Relaxed surfaces of Sc2CoAl8 (P4/mmm)

Miller indices refer to the conventional cell with roughly a = 4.1 Å, c = 10.8 Å. A slab's termination, or an adsorbate's site, needn't be the most stable one. Unless it was free, the lattice is the bulk crystal's, which may come from another functional.

A (001) slab (8 Al, 1 Co and 2 Sc atoms), relaxed in r2SCAN with the first 4 atoms held:
11
Lattice="4.0938 0 0 0 4.0938 0 0 0 23.6214" pbc="T T F"
Al 2.047 0 10.036
Al 0 2.047 10.036
Sc 0 0 12.059
Al 2.047 2.047 12.05
Al 2.047 0 7.457
Al 0 2.047 7.457
Co 0 0 8.702
Al 2.047 0 14.149
Al 0 2.047 14.149
Al 2.047 2.047 16.097
Sc 0 0 16.198

A (001) slab (8 Al, 1 Co and 2 Sc atoms), relaxed in r2SCAN with the first 3 atoms held:
11
Lattice="4.0938 0 0 0 4.0938 0 0 0 23.5838" pbc="T T F"
Co 0 0 10.766
Al 2.047 0 12.059
Al 0 2.047 12.059
Sc 0 0 7.451
Al 2.047 2.047 7.541
Al 2.047 0 9.47
Al 0 2.047 9.47
Sc 0 0 14.067
Al 2.047 2.047 14.138
Al 2.047 0 16.19
Al 0 2.047 16.19

A (113) slab (40 Al, 5 Co and 10 Sc atoms), relaxed in r2SCAN:
55
Lattice="5.7895 0 0 2.8947 13.8082 0 0 0 24.5263" pbc="T T F"
Al 1.421 0.008 7.394
Al 4.369 0.008 7.394
Al 2.895 2.603 7.492
Sc 5.789 2.54 7.606
Al 1.484 5.069 7.634
Al 4.305 5.069 7.634
Al 5.789 7.656 7.772
Al 4.362 10.12 7.929
Al 7.217 10.12 7.929
Co 5.789 12.068 7.948
Sc 2.895 7.631 7.956
Al 4.316 12.057 9.717
Al 7.263 12.057 9.717
Sc 2.895 0.755 9.865
Al 5.789 0.757 9.858
Al 1.481 3.28 9.957
Al 4.308 3.28 9.957
Co 2.895 10.143 10.026
Al 2.895 5.758 10.122
Sc 5.789 5.768 10.182
Al 4.381 8.27 10.272
Al 7.198 8.27 10.272
Al 4.327 10.245 11.962
Al 7.252 10.245 11.962
Sc 2.895 12.738 12.122
Al 5.789 12.747 12.125
Al 1.447 1.442 12.263
Al 4.342 1.442 12.263
Co 5.789 8.347 12.263
Al 5.789 3.946 12.401
Sc 2.895 3.956 12.405
Al 1.463 6.448 12.565
Al 4.327 6.448 12.565
Al 4.381 8.423 14.254
Al 7.198 8.423 14.254
Sc 5.789 10.926 14.344
Al 2.895 10.936 14.404
Co 2.895 6.55 14.5
Al 4.308 13.413 14.569
Al 7.271 13.413 14.569
Al 2.895 2.128 14.669
Sc 5.789 2.13 14.662
Al 1.473 4.636 14.809
Al 4.316 4.636 14.809
Co 5.789 4.625 16.578
Al 1.428 6.573 16.597
Al 4.362 6.573 16.597
Sc 2.895 9.062 16.57
Al 5.789 9.038 16.754
Sc 2.895 0.345 16.921
Al 4.305 11.625 16.893
Al 7.274 11.625 16.893
Al 5.789 0.282 17.034
Al 1.474 2.877 17.132
Al 4.315 2.877 17.132

A (100) slab (24 Al, 3 Co and 6 Sc atoms), relaxed in r2SCAN with the first 11 atoms held:
33
Lattice="4.0938 0 0 0 10.7355 0 0 0 25.1344" pbc="T T F"
Co 0 0 11.544
Al 2.047 1.293 11.544
Sc 0 3.316 11.544
Al 2.047 5.368 11.544
Sc 0 7.42 11.544
Al 2.047 9.442 11.544
Al 0 1.293 13.591
Al 2.047 3.307 13.591
Al 0 5.368 13.591
Al 2.047 7.428 13.591
Al 0 9.442 13.591
Al 2.047 1.282 7.427
Sc 0 3.299 7.429
Sc 0 7.436 7.429
Al 2.047 9.454 7.427
Co 0 0 7.534
Al 2.047 5.368 7.548
Al 0 1.29 9.489
Al 2.047 3.33 9.469
Al 0 5.368 9.48
Al 2.047 7.405 9.469
Al 0 9.446 9.489
Co 0 0 15.647
Sc 0 3.314 15.615
Sc 0 7.422 15.615
Al 2.047 1.297 15.666
Al 2.047 5.368 15.672
Al 2.047 9.438 15.666
Al 0 1.333 17.69
Al 2.047 3.354 17.713
Al 0 5.368 17.707
Al 2.047 7.382 17.713
Al 0 9.402 17.69

A (112) slab (80 Al, 10 Co and 20 Sc atoms), relaxed in r2SCAN:
110
Lattice="11.579 0 0 0 12.1971 0 0 0 27.6393" pbc="T T F"
Co 11.577 12.154 7.608
Al 1.415 10.32 8.087
Al 10.159 10.318 8.087
Al 5.79 7.855 8.225
Al 4.436 10.209 8.195
Al 7.149 10.207 8.194
Al -0.001 7.897 8.26
Sc 2.878 7.867 8.454
Sc 8.701 7.864 8.459
Al 1.453 5.355 8.594
Al 4.307 5.353 8.596
Al 7.273 5.353 8.602
Al 10.125 5.355 8.6
Al 2.908 2.931 8.896
Al 8.671 2.931 8.907
Sc -0.001 2.865 8.995
Sc 5.79 2.939 9.077
Al 1.493 0.466 9.296
Al 4.387 0.489 9.299
Al 7.192 0.487 9.306
Al 10.085 0.465 9.301
Co 2.953 10.855 9.947
Co 8.625 10.856 9.952
Al 1.425 9.015 10.6
Al 10.151 9.015 10.602
Al 4.371 8.975 10.651
Al 7.211 8.975 10.653
Al 2.891 6.501 10.933
Al 8.687 6.502 10.944
Sc 5.791 6.517 10.997
Sc 11.577 6.549 10.997
Al 1.462 4.037 11.208
Al 4.31 4.039 11.237
Al 7.272 4.04 11.244
Al 10.113 4.036 11.215
Al -0.001 1.544 11.557
Sc 2.891 1.545 11.595
Al 5.791 1.545 11.584
Sc 8.688 1.544 11.605
Al 1.459 11.274 11.852
Al 4.364 11.276 11.866
Al 7.219 11.275 11.873
Al 10.117 11.273 11.858
Co 11.574 9.457 12.52
Co 5.794 9.439 12.562
Al 1.454 7.632 13.191
Al 4.342 7.619 13.211
Al 7.242 7.615 13.222
Al 10.121 7.629 13.203
Al 0.001 5.157 13.51
Sc 2.892 5.159 13.505
Al 5.788 5.153 13.528
Sc 8.687 5.163 13.526
Al 1.438 2.665 13.807
Al 4.342 2.664 13.82
Al 7.246 2.662 13.832
Al 10.132 2.664 13.82
Al 2.896 0.174 14.111
Sc 5.793 0.168 14.134
Al 8.683 0.17 14.129
Sc 11.576 0.164 14.114
Al 1.443 9.909 14.417
Al 4.342 9.906 14.428
Al 7.231 9.892 14.448
Al 10.142 9.895 14.437
Co 2.89 8.085 15.078
Co 8.689 8.067 15.119
Al 1.465 6.249 15.767
Al 4.32 6.248 15.773
Al 7.225 6.251 15.788
Al 10.147 6.251 15.781
Sc 5.793 3.782 16.044
Sc 11.575 3.783 16.034
Al 2.894 3.782 16.055
Al 8.685 3.783 16.082
Al 1.413 1.287 16.395
Al 4.374 1.288 16.402
Al 7.222 1.29 16.432
Al 10.15 1.291 16.425
Sc 2.893 11.007 16.642
Sc 8.686 10.975 16.642
Al 5.793 11.023 16.706
Al 11.576 11.022 16.695
Al 1.473 8.549 16.986
Al 4.313 8.549 16.988
Al 7.259 8.509 17.039
Al 10.112 8.509 17.037
Co 0.059 6.668 17.687
Co 5.731 6.669 17.692
Al 1.492 4.84 18.334
Al 4.297 4.838 18.34
Al 7.191 4.861 18.343
Al 10.178 4.862 18.338
Sc 2.894 2.388 18.562
Sc 8.685 2.462 18.645
Al 0.013 2.396 18.732
Al 5.776 2.396 18.743
Al 1.412 12.172 19.037
Al 4.377 12.171 19.043
Al 7.231 12.169 19.046
Al 10.138 12.169 19.039
Sc 5.807 9.657 19.185
Sc 11.562 9.66 19.18
Al 1.536 7.317 19.446
Al 4.248 7.315 19.444
Al 8.685 9.628 19.38
Al 2.894 9.669 19.414
Al 7.269 7.204 19.552
Al 10.104 7.206 19.552
Co 8.686 5.371 20.031
